Relaxed structures from a DFT study of an adatom of Li on free-standing monolayer 2H-WS2

They can include metastable forms and reference structures, such as a clean host or a free molecule. Learned potentials proposed many of the starting structures, and made any amorphous part.

A slab (LiS72W36, charge +1), relaxed in r2SCAN+rVV10:
109
Lattice="19.0199 0 0 -9.5099 16.4717 0 0 0 19" pbc="T T F"
S 6.341 1.831 7.144
S 9.511 1.831 7.142
S 12.68 1.832 7.145
S -1.587 4.573 7.149
S 1.588 4.573 7.148
S 4.758 4.575 7.144
S 7.927 4.575 7.141
S 11.095 4.576 7.142
S 14.263 4.575 7.146
S -3.171 7.32 7.144
S 0 7.318 7.145
S 3.171 7.32 7.142
S 6.342 7.32 7.142
S 9.51 7.319 7.142
S 12.679 7.32 7.143
S -4.756 10.065 7.144
S -1.586 10.066 7.143
S 1.585 10.066 7.143
S 4.756 10.065 7.143
S 7.927 10.064 7.145
S 11.094 10.064 7.146
S -3.172 12.812 7.145
S 0.001 12.812 7.143
S 3.173 12.813 7.145
S 6.344 12.81 7.149
S -4.756 15.559 7.149
S -1.584 15.557 7.143
S 1.586 15.557 7.143
S 4.757 15.56 7.15
S 0 1.83 7.164
S 3.173 1.831 7.15
S 15.848 1.832 7.151
S -6.343 12.81 7.15
S 9.511 12.807 7.151
S -7.924 15.555 7.165
S 7.925 15.556 7.165
W 0 -0.001 8.719
W 3.18 0.008 8.719
W 6.344 0.001 8.709
W 9.511 0.001 8.706
W 12.677 0.002 8.709
W 15.841 0.009 8.719
W 1.598 2.749 8.718
W 4.761 2.748 8.712
W 7.927 2.746 8.706
W 11.094 2.747 8.707
W 14.26 2.748 8.713
W 17.424 2.75 8.719
W 0.001 5.49 8.71
W 3.174 5.492 8.708
W 6.343 5.491 8.706
W 9.51 5.49 8.706
W 12.678 5.491 8.707
W 15.847 5.493 8.709
W -1.586 8.235 8.707
W 1.586 8.236 8.706
W 4.757 8.235 8.705
W 7.926 8.233 8.707
W 11.094 8.233 8.707
W 14.264 8.235 8.707
W -3.17 10.98 8.707
W 0 10.981 8.706
W 3.171 10.98 8.706
W 6.34 10.977 8.709
W 9.51 10.974 8.713
W 12.68 10.976 8.71
W -4.755 13.726 8.712
W -1.584 13.727 8.707
W 1.585 13.727 8.706
W 4.756 13.726 8.711
W 7.928 13.714 8.719
W 11.093 13.713 8.719
S 3.183 1.837 10.281
S 6.348 1.832 10.272
S 9.51 1.831 10.269
S 12.673 1.832 10.273
S 15.838 1.838 10.282
S 0.001 1.853 10.281
S -1.59 4.586 10.275
S 1.591 4.586 10.274
S 4.761 4.58 10.271
S 7.927 4.576 10.269
S 11.093 4.576 10.27
S 14.26 4.581 10.273
S -3.171 7.323 10.271
S 0.001 7.323 10.27
S 3.172 7.323 10.269
S 6.341 7.319 10.269
S 9.51 7.318 10.27
S 12.679 7.32 10.27
S -4.753 10.063 10.271
S -1.584 10.066 10.269
S 1.585 10.066 10.269
S 4.754 10.063 10.269
S 7.923 10.058 10.273
S 11.096 10.058 10.274
S -6.333 12.801 10.276
S -3.167 12.81 10.271
S 0.001 12.811 10.269
S 3.169 12.81 10.27
S 6.334 12.801 10.275
S 9.51 12.796 10.283
S -7.904 15.544 10.281
S 7.905 15.545 10.282
S -4.743 15.556 10.275
S -1.581 15.557 10.27
S 1.582 15.556 10.27
S 4.744 15.556 10.275
Li 0.001 0 11.859

A slab (LiS72W36, charge +1), relaxed in r2SCAN+rVV10:
109
Lattice="19.0199 0 0 -9.5099 16.4717 0 0 0 19" pbc="T T F"
S 0.005 1.833 7.114
S 3.171 1.834 7.102
S 6.341 1.832 7.095
S 9.51 1.832 7.096
S 12.68 1.834 7.103
S 15.845 1.833 7.115
S -1.585 4.575 7.102
S 1.589 4.573 7.102
S 4.756 4.576 7.097
S 7.925 4.576 7.094
S 11.094 4.576 7.097
S 14.261 4.573 7.103
S -3.171 7.318 7.096
S 0.002 7.318 7.096
S 3.172 7.32 7.095
S 6.341 7.32 7.094
S 9.51 7.32 7.094
S 12.679 7.32 7.095
S -4.756 10.065 7.093
S -1.584 10.065 7.092
S 1.587 10.065 7.093
S 4.757 10.065 7.096
S 7.925 10.065 7.097
S 11.094 10.065 7.095
S -6.342 12.811 7.096
S -3.17 12.812 7.092
S 0.002 12.812 7.093
S 3.173 12.811 7.097
S 6.344 12.809 7.103
S 9.507 12.809 7.103
S -7.925 15.557 7.102
S -4.756 15.559 7.096
S -1.584 15.558 7.093
S 1.587 15.559 7.097
S 4.756 15.557 7.103
S 7.925 15.551 7.115
W 3.173 0.002 8.664
W 6.341 0.001 8.658
W 9.509 0.001 8.658
W 12.678 0.002 8.665
W 4.76 2.747 8.662
W 7.925 2.747 8.658
W 11.091 2.747 8.663
W -1.584 2.753 8.668
W 1.598 2.752 8.673
W 14.253 2.752 8.674
W -3.172 5.492 8.664
W 0.003 5.492 8.664
W 3.174 5.493 8.662
W 6.342 5.491 8.659
W 9.509 5.491 8.659
W 12.676 5.493 8.663
W -4.756 8.236 8.658
W -1.585 8.236 8.657
W 1.587 8.236 8.658
W 4.757 8.235 8.658
W 7.925 8.234 8.659
W 11.094 8.235 8.658
W -6.34 10.98 8.658
W -3.17 10.981 8.655
W 0.001 10.981 8.655
W 3.171 10.979 8.658
W 6.34 10.976 8.663
W 9.511 10.977 8.662
W -7.925 13.723 8.664
W -4.755 13.726 8.657
W -1.585 13.727 8.655
W 1.585 13.726 8.658
W 4.756 13.723 8.665
W 7.925 13.712 8.673
W -9.502 16.468 8.668
W 6.333 16.468 8.668
S 0.009 1.835 10.233
S 3.184 1.831 10.23
S 6.345 1.83 10.223
S 9.506 1.83 10.223
S 12.667 1.831 10.23
S 15.842 1.835 10.233
S -1.585 4.586 10.228
S 1.593 4.587 10.23
S 4.76 4.578 10.225
S 7.925 4.576 10.222
S 11.09 4.578 10.225
S 14.258 4.587 10.23
S -3.171 7.326 10.222
S 0.002 7.326 10.222
S 3.172 7.324 10.223
S 6.341 7.32 10.222
S 9.51 7.32 10.222
S 12.678 7.325 10.223
S -4.754 10.067 10.22
S -1.585 10.067 10.218
S 1.584 10.066 10.22
S 4.753 10.062 10.223
S 7.925 10.06 10.225
S 11.098 10.062 10.223
S -6.336 12.808 10.222
S -3.168 12.81 10.218
S -0.001 12.81 10.219
S 3.167 12.808 10.223
S 6.334 12.799 10.23
S 9.517 12.799 10.23
S 7.925 15.547 10.233
S -7.915 15.551 10.228
S -4.75 15.555 10.222
S -1.585 15.555 10.22
S 1.58 15.555 10.223
S 4.746 15.551 10.229
Li 17.435 0.914 11.908

A slab (LiS72W36, net moment 1 μB), relaxed in r2SCAN+rVV10:
109
Lattice="19.0199 0 0 -9.5099 16.4717 0 0 0 19" pbc="T T F"
S 0 1.833 7.216
S 3.175 1.832 7.196
S 6.342 1.831 7.193
S 9.51 1.831 7.188
S 12.678 1.831 7.193
S 15.845 1.833 7.196
S -1.588 4.573 7.197
S 1.588 4.573 7.198
S 4.757 4.576 7.193
S 7.925 4.575 7.188
S 11.095 4.575 7.188
S 14.263 4.576 7.193
S -3.17 7.321 7.189
S 0 7.319 7.191
S 3.171 7.32 7.189
S 6.342 7.32 7.188
S 9.51 7.32 7.188
S 12.679 7.319 7.188
S -4.755 10.065 7.189
S -1.585 10.065 7.188
S 1.586 10.065 7.188
S 4.755 10.065 7.189
S 7.925 10.063 7.193
S 11.095 10.063 7.193
S -6.342 12.809 7.197
S -3.17 12.811 7.191
S 0 12.812 7.188
S 3.171 12.811 7.191
S 6.343 12.809 7.197
S 9.51 12.805 7.196
S -7.922 15.555 7.216
S -4.755 15.559 7.197
S -1.584 15.556 7.189
S 1.585 15.556 7.189
S 4.755 15.559 7.197
S 7.922 15.554 7.216
W 9.51 0.002 8.75
W 9.51 5.49 8.75
W -1.585 8.236 8.75
W 1.585 8.236 8.75
W 4.757 8.234 8.75
W 14.263 8.234 8.75
W -3.169 10.98 8.75
W 0 10.981 8.748
W 3.169 10.98 8.75
W -1.584 13.725 8.75
W 1.584 13.725 8.75
W 0 -0.001 8.766
W 3.185 0.015 8.763
W 6.346 0 8.754
W 12.675 0 8.753
W 15.836 0.015 8.763
W 1.606 2.749 8.763
W 4.759 2.747 8.758
W 7.929 2.747 8.751
W 11.091 2.747 8.751
W 14.262 2.747 8.758
W 17.415 2.75 8.763
W -3.173 5.495 8.753
W 0 5.493 8.756
W 3.173 5.495 8.754
W 6.344 5.492 8.751
W 12.676 5.492 8.751
W 7.925 8.231 8.751
W 11.095 8.231 8.751
W -6.337 10.976 8.753
W 6.338 10.976 8.754
W 9.51 10.977 8.758
W -4.752 13.725 8.756
W 4.753 13.724 8.756
W 7.931 13.706 8.763
W 11.089 13.706 8.763
S 3.185 1.838 10.328
S 6.349 1.831 10.314
S 9.51 1.831 10.312
S 12.671 1.831 10.314
S 15.835 1.838 10.327
S 0 1.862 10.32
S -1.591 4.586 10.316
S 1.591 4.586 10.316
S 4.761 4.582 10.314
S 7.927 4.576 10.312
S 11.093 4.576 10.312
S 14.259 4.582 10.314
S -3.17 7.325 10.312
S 0 7.326 10.312
S 3.171 7.325 10.312
S 6.341 7.32 10.312
S 9.51 7.318 10.312
S 12.679 7.32 10.312
S -4.751 10.063 10.312
S -1.584 10.066 10.31
S 1.585 10.066 10.31
S 4.752 10.063 10.312
S 7.922 10.057 10.314
S 11.099 10.057 10.314
S -6.333 12.8 10.316
S -3.165 12.808 10.312
S 0 12.81 10.31
S 3.166 12.808 10.312
S 6.333 12.8 10.317
S 9.51 12.794 10.327
S -7.897 15.54 10.32
S 7.897 15.54 10.32
S -4.742 15.556 10.317
S -1.581 15.554 10.312
S 1.581 15.554 10.312
S 4.742 15.556 10.316
Li 0.001 0 11.812

A slab (LiS72W36, net moment 1 μB), relaxed in r2SCAN+rVV10:
109
Lattice="19.0199 0 0 -9.5099 16.4717 0 0 0 19" pbc="T T F"
S 6.342 1.83 7.15
S 7.927 4.575 7.149
S 6.342 7.319 7.149
S 9.511 7.318 7.148
S 12.681 7.32 7.149
S -4.754 10.064 7.148
S -1.583 10.064 7.149
S 1.586 10.064 7.149
S 11.096 10.063 7.15
S -3.169 12.81 7.149
S 0.002 12.809 7.149
S -1.583 15.555 7.149
S 0.008 1.831 7.169
S 3.175 1.832 7.157
S 9.51 1.828 7.15
S 12.679 1.832 7.155
S 15.845 1.832 7.17
S -1.583 4.576 7.157
S 1.59 4.575 7.156
S 4.759 4.574 7.151
S 11.095 4.575 7.151
S 14.262 4.573 7.155
S -3.17 7.318 7.152
S 0.003 7.318 7.152
S 3.173 7.319 7.15
S 4.757 10.062 7.151
S 7.927 10.063 7.151
S -6.339 12.809 7.152
S 3.173 12.809 7.152
S 6.342 12.806 7.156
S 9.51 12.805 7.157
S 7.928 15.548 7.17
S -7.923 15.555 7.156
S -4.753 15.555 7.152
S 1.586 15.556 7.153
S 4.755 15.553 7.158
W 6.343 -0.001 8.711
W 12.677 0.001 8.716
W 4.763 2.747 8.714
W 7.926 2.745 8.71
W 11.091 2.745 8.714
W -1.582 2.755 8.719
W 1.601 2.754 8.723
W 14.248 2.753 8.722
W 0.004 5.492 8.716
W 3.177 5.491 8.714
W 6.343 5.489 8.711
W 9.51 5.49 8.71
W 12.678 5.492 8.713
W 15.847 5.491 8.716
W -4.755 8.236 8.71
W -1.583 8.235 8.711
W 1.588 8.236 8.711
W 4.758 8.233 8.71
W 7.927 8.232 8.71
W 11.095 8.233 8.71
W -6.338 10.977 8.711
W -3.169 10.979 8.709
W 0.001 10.979 8.709
W 3.17 10.978 8.711
W 6.342 10.974 8.714
W 9.512 10.973 8.714
W -7.922 13.723 8.716
W -4.752 13.724 8.711
W -1.584 13.725 8.709
W 1.586 13.723 8.711
W 4.756 13.721 8.716
W 7.925 13.706 8.722
W -9.498 16.464 8.719
W -6.336 16.47 8.716
W 0 16.47 8.711
W 6.332 16.463 8.719
S 0.017 1.836 10.278
S 3.187 1.83 10.277
S 6.346 1.829 10.273
S 9.507 1.828 10.272
S 12.667 1.83 10.279
S 15.835 1.838 10.276
S -1.583 4.586 10.277
S 1.594 4.587 10.278
S 4.762 4.576 10.274
S 7.928 4.575 10.271
S 11.091 4.577 10.273
S 14.257 4.585 10.278
S -3.17 7.325 10.272
S 0.003 7.324 10.273
S 3.174 7.323 10.272
S 6.342 7.319 10.271
S 9.511 7.318 10.271
S 12.68 7.323 10.272
S -4.752 10.064 10.271
S -1.583 10.066 10.27
S 1.585 10.065 10.271
S 4.754 10.059 10.272
S 7.928 10.058 10.274
S 11.098 10.06 10.272
S -6.334 12.806 10.272
S -3.168 12.809 10.27
S 0 12.808 10.27
S 3.168 12.806 10.273
S 6.334 12.796 10.278
S 9.518 12.795 10.277
S -7.914 15.549 10.279
S 4.746 15.548 10.277
S 7.928 15.538 10.278
S -4.748 15.553 10.273
S -1.583 15.554 10.271
S 1.581 15.553 10.272
Li 17.43 0.919 11.852

A slab (LiS72W36, net moment 1 μB), relaxed in r2SCAN+rVV10:
109
Lattice="19.0199 0 0 -9.5099 16.4717 0 0 0 19" pbc="T T F"
S 6.342 7.32 7.15
S -4.755 10.066 7.15
S -1.584 10.065 7.149
S 1.587 10.066 7.15
S -3.169 12.811 7.15
S 0.001 12.811 7.15
S -1.584 15.556 7.15
S 0.005 1.834 7.171
S 3.174 1.832 7.157
S 6.342 1.831 7.152
S 9.51 1.831 7.152
S 12.677 1.832 7.158
S 15.846 1.834 7.171
S -1.585 4.576 7.157
S 1.59 4.576 7.158
S 4.757 4.577 7.152
S 7.926 4.575 7.15
S 11.094 4.577 7.152
S 14.261 4.576 7.158
S -3.17 7.32 7.153
S 0.001 7.32 7.153
S 3.172 7.32 7.151
S 9.509 7.32 7.15
S 12.679 7.32 7.151
S 4.755 10.065 7.151
S 7.925 10.063 7.153
S 11.096 10.065 7.151
S -6.34 12.81 7.153
S 3.172 12.81 7.154
S 6.343 12.807 7.157
S 9.508 12.807 7.157
S 7.925 15.549 7.173
S -7.923 15.555 7.159
S -4.755 15.558 7.153
S 1.586 15.558 7.153
S 4.754 15.556 7.159
W 3.174 0.001 8.717
W 6.342 -0.001 8.712
W 9.509 0 8.712
W 12.677 0 8.718
W 4.761 2.748 8.715
W 7.926 2.747 8.712
W 11.091 2.748 8.715
W -1.585 2.757 8.72
W 1.603 2.753 8.723
W 14.249 2.753 8.724
W -3.17 5.493 8.718
W 0.002 5.493 8.717
W 3.176 5.494 8.715
W 6.342 5.491 8.712
W 9.509 5.491 8.712
W 12.675 5.494 8.715
W -4.756 8.237 8.712
W -1.584 8.237 8.712
W 1.588 8.237 8.712
W 4.757 8.235 8.711
W 7.926 8.233 8.712
W 11.094 8.235 8.712
W -6.338 10.979 8.712
W -3.169 10.98 8.71
W 0.001 10.98 8.71
W 3.17 10.979 8.712
W 6.339 10.975 8.715
W 9.512 10.975 8.715
W -4.753 13.726 8.712
W -1.584 13.726 8.71
W 1.584 13.726 8.712
W 4.756 13.721 8.718
W 7.926 13.705 8.724
W 11.095 13.721 8.717
W -9.498 16.467 8.72
W 6.329 16.467 8.72
S 0.015 1.84 10.279
S 3.186 1.83 10.279
S 6.346 1.83 10.273
S 9.506 1.83 10.273
S 12.665 1.83 10.279
S 15.836 1.84 10.28
S -1.584 4.587 10.28
S 1.595 4.588 10.278
S 4.76 4.579 10.275
S 7.925 4.575 10.273
S 11.091 4.579 10.276
S 14.257 4.588 10.278
S -3.17 7.326 10.274
S 0.002 7.326 10.273
S 3.173 7.324 10.274
S 6.342 7.32 10.273
S 9.509 7.32 10.273
S 12.678 7.324 10.274
S -4.754 10.067 10.272
S -1.584 10.067 10.271
S 1.585 10.066 10.272
S 4.752 10.062 10.274
S 7.925 10.059 10.275
S 11.099 10.062 10.274
S -6.335 12.807 10.273
S -3.167 12.81 10.271
S -0.001 12.81 10.271
S 3.166 12.806 10.273
S 6.335 12.797 10.28
S 9.517 12.797 10.28
S 7.925 15.538 10.278
S -7.913 15.55 10.278
S -4.75 15.555 10.274
S -1.585 15.554 10.272
S 1.581 15.555 10.274
S 4.744 15.55 10.279
Li 17.436 0.91 11.851

A slab (LiS72W36, charge +1), relaxed in HSE06:
109
Lattice="18.9535 0 0 -9.4768 16.4142 0 0 0 19" pbc="T T F"
S 0 1.823 7.192
S 3.161 1.824 7.176
S 6.318 1.825 7.166
S 9.478 1.825 7.162
S 12.637 1.825 7.167
S 15.793 1.825 7.176
S -1.581 4.556 7.173
S 1.582 4.556 7.172
S 4.74 4.558 7.166
S 7.898 4.559 7.161
S 11.056 4.56 7.162
S 14.214 4.559 7.167
S -3.16 7.294 7.163
S 0 7.292 7.165
S 3.16 7.294 7.163
S 6.319 7.295 7.162
S 9.477 7.295 7.162
S 12.635 7.295 7.162
S -4.74 10.031 7.164
S -1.58 10.031 7.162
S 1.581 10.031 7.161
S 4.74 10.031 7.163
S 7.899 10.03 7.167
S 11.055 10.03 7.167
S -6.321 12.767 7.173
S -3.162 12.769 7.166
S 0.001 12.768 7.162
S 3.163 12.769 7.165
S 6.323 12.767 7.173
S 9.478 12.764 7.176
S -7.898 15.502 7.193
S -4.74 15.505 7.173
S -1.579 15.503 7.163
S 1.581 15.504 7.164
S 4.741 15.506 7.173
S 7.898 15.502 7.193
W 0 0 8.744
W 3.169 0.008 8.74
W 6.322 0.001 8.726
W 9.477 0.001 8.721
W 12.633 0.002 8.726
W 15.785 0.008 8.74
W 1.592 2.74 8.739
W 4.744 2.738 8.73
W 7.9 2.737 8.722
W 11.055 2.737 8.722
W 14.211 2.739 8.731
W 17.363 2.74 8.74
W -3.162 5.474 8.726
W 0 5.471 8.728
W 3.163 5.474 8.725
W 6.321 5.472 8.722
W 9.477 5.471 8.72
W 12.634 5.472 8.722
W -4.739 8.206 8.721
W -1.58 8.207 8.721
W 1.581 8.207 8.721
W 4.74 8.206 8.721
W 7.898 8.205 8.722
W 11.056 8.205 8.722
W -6.317 10.939 8.727
W -3.159 10.942 8.721
W 0 10.943 8.719
W 3.16 10.942 8.721
W 6.318 10.939 8.726
W 9.477 10.937 8.731
W -4.738 13.678 8.729
W -1.579 13.679 8.721
W 1.58 13.679 8.721
W 4.739 13.679 8.729
W 7.9 13.666 8.74
W 11.055 13.665 8.74
S 3.174 1.832 10.297
S 6.327 1.826 10.284
S 9.477 1.824 10.28
S 12.628 1.826 10.285
S 15.781 1.832 10.297
S 0.001 1.85 10.298
S -1.585 4.572 10.289
S 1.586 4.572 10.288
S 4.745 4.566 10.284
S 7.9 4.56 10.28
S 11.054 4.561 10.28
S 14.21 4.566 10.285
S -3.16 7.299 10.281
S 0 7.299 10.281
S 3.161 7.299 10.28
S 6.319 7.294 10.28
S 9.477 7.292 10.28
S 12.635 7.295 10.28
S -4.735 10.027 10.281
S -1.578 10.031 10.278
S 1.579 10.031 10.278
S 4.736 10.027 10.281
S 7.895 10.022 10.285
S 11.059 10.022 10.285
S 9.477 12.75 10.298
S -6.309 12.755 10.29
S -3.154 12.765 10.282
S 0.001 12.766 10.279
S 3.156 12.764 10.282
S 6.31 12.755 10.289
S -7.874 15.489 10.299
S -4.724 15.501 10.289
S -1.575 15.502 10.281
S 1.576 15.502 10.281
S 4.725 15.501 10.289
S 7.874 15.489 10.299
Li 0.001 0 11.839

A slab (LiS72W36, charge +1), relaxed in HSE06:
109
Lattice="18.9535 0 0 -9.4768 16.4142 0 0 0 19" pbc="T T F"
S 0.005 1.826 7.138
S 3.158 1.828 7.125
S 6.318 1.825 7.117
S 9.477 1.825 7.117
S 12.636 1.827 7.125
S 15.79 1.827 7.139
S -1.579 4.558 7.125
S 1.583 4.557 7.125
S 4.739 4.56 7.118
S 7.897 4.56 7.115
S 11.056 4.559 7.118
S 14.211 4.557 7.125
S -3.16 7.293 7.117
S 0.001 7.293 7.118
S 3.16 7.294 7.117
S 6.318 7.295 7.115
S 9.476 7.294 7.114
S 12.634 7.294 7.116
S -4.739 10.03 7.113
S -1.579 10.03 7.113
S 1.581 10.03 7.114
S 4.74 10.03 7.117
S 7.897 10.03 7.118
S 11.055 10.03 7.115
S -6.32 12.767 7.117
S -3.159 12.768 7.113
S 0.002 12.768 7.114
S 3.162 12.768 7.119
S 6.321 12.765 7.125
S 9.473 12.764 7.124
S -7.898 15.503 7.125
S -4.74 15.505 7.118
S -1.579 15.504 7.115
S 1.582 15.505 7.119
S 4.74 15.503 7.127
S 7.898 15.497 7.138
W 3.161 0.002 8.682
W 6.319 0.001 8.674
W 9.476 0.001 8.675
W 12.634 0.002 8.683
W -1.579 2.744 8.687
W 1.591 2.742 8.692
W 4.743 2.737 8.679
W 7.897 2.737 8.675
W 11.052 2.737 8.679
W 14.203 2.743 8.692
W -3.162 5.473 8.681
W 0.002 5.473 8.681
W 3.163 5.474 8.679
W 6.319 5.472 8.675
W 9.475 5.472 8.674
W 12.632 5.474 8.679
W -4.74 8.208 8.673
W -1.579 8.207 8.673
W 1.581 8.208 8.674
W 4.74 8.206 8.674
W 7.897 8.205 8.674
W 11.055 8.206 8.673
W -6.318 10.941 8.673
W -3.159 10.943 8.671
W 0.001 10.943 8.671
W 3.159 10.942 8.675
W 6.317 10.938 8.679
W 9.477 10.938 8.678
W -7.897 13.675 8.681
W -4.738 13.678 8.674
W -1.579 13.679 8.672
W 1.58 13.679 8.675
W 4.739 13.676 8.683
W 7.898 13.664 8.691
W -9.47 16.41 8.687
W 6.312 16.41 8.687
S 0.009 1.829 10.248
S 3.173 1.824 10.243
S 6.323 1.823 10.234
S 9.472 1.823 10.235
S 12.621 1.825 10.243
S 15.787 1.83 10.247
S -1.58 4.572 10.241
S 1.587 4.572 10.242
S 4.744 4.563 10.237
S 7.897 4.56 10.233
S 11.051 4.563 10.236
S 14.207 4.573 10.242
S -3.16 7.301 10.234
S 0.001 7.301 10.234
S 3.161 7.299 10.234
S 6.319 7.295 10.233
S 9.476 7.295 10.233
S 12.634 7.3 10.233
S -4.737 10.031 10.23
S -1.579 10.032 10.23
S 1.578 10.031 10.232
S 4.736 10.027 10.234
S 7.898 10.024 10.236
S 11.059 10.027 10.233
S -6.313 12.762 10.234
S -3.157 12.765 10.23
S -0.001 12.766 10.231
S 3.155 12.763 10.235
S 6.312 12.753 10.243
S 9.484 12.753 10.242
S -7.887 15.496 10.242
S -4.733 15.5 10.234
S -1.579 15.501 10.232
S 1.574 15.501 10.235
S 4.73 15.497 10.243
S 7.898 15.491 10.247
Li 17.364 0.904 11.887

A slab (LiS72W36, net moment 1 μB), relaxed in HSE06:
109
Lattice="18.9535 0 0 -9.4768 16.4142 0 0 0 19" pbc="T T F"
S 0 1.827 7.237
S 3.164 1.826 7.215
S 6.32 1.824 7.211
S 9.477 1.825 7.205
S 12.634 1.825 7.211
S 15.79 1.827 7.215
S -1.582 4.557 7.216
S 1.583 4.557 7.216
S 4.741 4.56 7.211
S 7.898 4.559 7.205
S 11.056 4.559 7.205
S 14.213 4.561 7.211
S -3.159 7.295 7.206
S 0 7.294 7.208
S 3.159 7.295 7.206
S 6.319 7.294 7.205
S 9.477 7.295 7.205
S 12.634 7.294 7.205
S -4.738 10.031 7.207
S -1.58 10.031 7.205
S 1.58 10.03 7.205
S 4.738 10.031 7.206
S 7.897 10.029 7.211
S 11.056 10.029 7.211
S -6.321 12.765 7.216
S -3.16 12.767 7.209
S 0 12.767 7.205
S 3.16 12.767 7.209
S 6.321 12.765 7.216
S 9.477 12.761 7.215
S -7.895 15.5 7.237
S -4.739 15.506 7.216
S -1.579 15.502 7.207
S 1.579 15.502 7.207
S 4.739 15.506 7.216
S 7.894 15.501 7.237
W 0 0 8.783
W 3.174 0.016 8.778
W 6.324 -0.001 8.767
W 9.477 0.001 8.762
W 12.63 -0.001 8.767
W 15.779 0.016 8.778
W 1.602 2.741 8.778
W 4.743 2.738 8.771
W 7.902 2.738 8.763
W 11.053 2.738 8.763
W 14.212 2.738 8.771
W 17.353 2.741 8.778
W -3.161 5.476 8.766
W 0 5.473 8.769
W 3.162 5.476 8.766
W 6.322 5.473 8.763
W 9.477 5.471 8.761
W 12.632 5.474 8.763
W -1.579 8.208 8.762
W 1.58 8.208 8.762
W 4.74 8.206 8.762
W 7.897 8.202 8.763
W 11.056 8.202 8.763
W 14.214 8.206 8.762
W -6.315 10.938 8.767
W -3.158 10.942 8.762
W 0 10.943 8.761
W 3.158 10.942 8.762
W 6.315 10.938 8.767
W 9.476 10.938 8.771
W -4.737 13.677 8.77
W -1.578 13.678 8.762
W 1.578 13.678 8.762
W 4.736 13.677 8.77
W 7.904 13.657 8.778
W 11.051 13.657 8.779
S 3.176 1.833 10.337
S 6.328 1.825 10.322
S 9.477 1.825 10.32
S 12.626 1.825 10.322
S 15.779 1.834 10.337
S 0 1.857 10.33
S -1.586 4.572 10.325
S 1.587 4.572 10.325
S 4.745 4.567 10.322
S 7.899 4.56 10.319
S 11.055 4.56 10.319
S 14.209 4.568 10.322
S -3.159 7.3 10.32
S 0 7.301 10.319
S 3.16 7.3 10.319
S 6.319 7.294 10.32
S 9.477 7.293 10.319
S 12.635 7.295 10.32
S -4.734 10.028 10.32
S -1.579 10.031 10.318
S 1.579 10.031 10.318
S 4.734 10.028 10.32
S 7.893 10.021 10.322
S 11.06 10.021 10.322
S 9.477 12.748 10.337
S -6.31 12.754 10.326
S -3.154 12.764 10.32
S 0 12.766 10.318
S 3.154 12.763 10.32
S 6.311 12.754 10.326
S -7.868 15.485 10.331
S -4.724 15.502 10.326
S -1.575 15.5 10.32
S 1.575 15.5 10.32
S 4.724 15.502 10.326
S 7.868 15.485 10.33
Li -0.001 0.001 11.795

A slab (LiS72W36, net moment 1 μB), relaxed in HSE06:
109
Lattice="18.9535 0 0 -9.4768 16.4142 0 0 0 19" pbc="T T F"
S 0.005 1.826 7.193
S 3.162 1.827 7.178
S 6.318 1.826 7.169
S 9.476 1.824 7.169
S 12.634 1.827 7.176
S 15.789 1.829 7.195
S -1.579 4.56 7.179
S 1.583 4.561 7.178
S 4.739 4.56 7.17
S 7.898 4.56 7.168
S 11.055 4.561 7.171
S 14.21 4.559 7.177
S -3.16 7.295 7.172
S 0 7.294 7.171
S 3.161 7.295 7.169
S 6.318 7.296 7.168
S 9.475 7.294 7.168
S 12.635 7.295 7.169
S -4.74 10.03 7.167
S -1.579 10.03 7.166
S 1.58 10.031 7.167
S 4.738 10.03 7.17
S 7.898 10.029 7.171
S 11.055 10.03 7.169
S -6.319 12.766 7.172
S -3.16 12.768 7.166
S 0 12.767 7.167
S 3.162 12.767 7.171
S 6.319 12.764 7.177
S 9.474 12.763 7.178
S -7.898 15.503 7.179
S -4.74 15.503 7.171
S -1.579 15.503 7.167
S 1.58 15.505 7.172
S 4.738 15.502 7.181
S 7.899 15.496 7.194
W 3.162 -0.001 8.732
W 6.32 0.001 8.725
W 9.475 0 8.725
W 12.631 0.003 8.733
W -1.577 2.748 8.738
W 1.594 2.745 8.74
W 4.744 2.739 8.729
W 7.897 2.737 8.724
W 11.051 2.738 8.729
W 14.197 2.745 8.74
W 0.001 5.475 8.732
W 3.165 5.475 8.729
W 6.319 5.472 8.725
W 9.475 5.473 8.725
W 12.631 5.476 8.729
W 15.791 5.474 8.732
W -4.74 8.209 8.725
W -1.579 8.209 8.725
W 1.58 8.209 8.724
W 4.739 8.206 8.724
W 7.897 8.205 8.725
W 11.055 8.207 8.725
W -6.318 10.94 8.725
W -3.159 10.943 8.722
W 0 10.943 8.722
W 3.157 10.942 8.725
W 6.317 10.938 8.729
W 9.478 10.936 8.729
W -7.896 13.676 8.732
W -4.736 13.678 8.725
W -1.58 13.679 8.722
W 1.579 13.678 8.725
W 4.738 13.673 8.733
W 7.896 13.659 8.74
W -9.465 16.41 8.738
W 6.309 16.409 8.738
S 0.016 1.832 10.293
S 3.176 1.824 10.288
S 6.323 1.824 10.282
S 9.471 1.823 10.282
S 12.619 1.825 10.291
S 15.779 1.836 10.291
S -1.579 4.574 10.29
S 1.588 4.575 10.288
S 4.744 4.563 10.284
S 7.898 4.56 10.281
S 11.05 4.564 10.284
S 14.205 4.573 10.29
S -3.161 7.303 10.282
S 0 7.302 10.282
S 3.162 7.3 10.281
S 6.318 7.296 10.281
S 9.475 7.294 10.281
S 12.634 7.3 10.282
S -4.737 10.031 10.28
S -1.579 10.033 10.278
S 1.577 10.033 10.279
S 4.734 10.026 10.281
S 7.898 10.024 10.284
S 11.059 10.027 10.282
S -6.312 12.762 10.282
S -3.157 12.766 10.278
S -0.002 12.765 10.278
S 3.154 12.762 10.283
S 6.31 12.752 10.29
S 9.483 12.751 10.289
S -7.885 15.496 10.291
S -4.732 15.5 10.282
S -1.579 15.5 10.28
S 1.573 15.501 10.282
S 4.726 15.495 10.289
S 7.9 15.484 10.292
Li 17.369 0.911 11.834
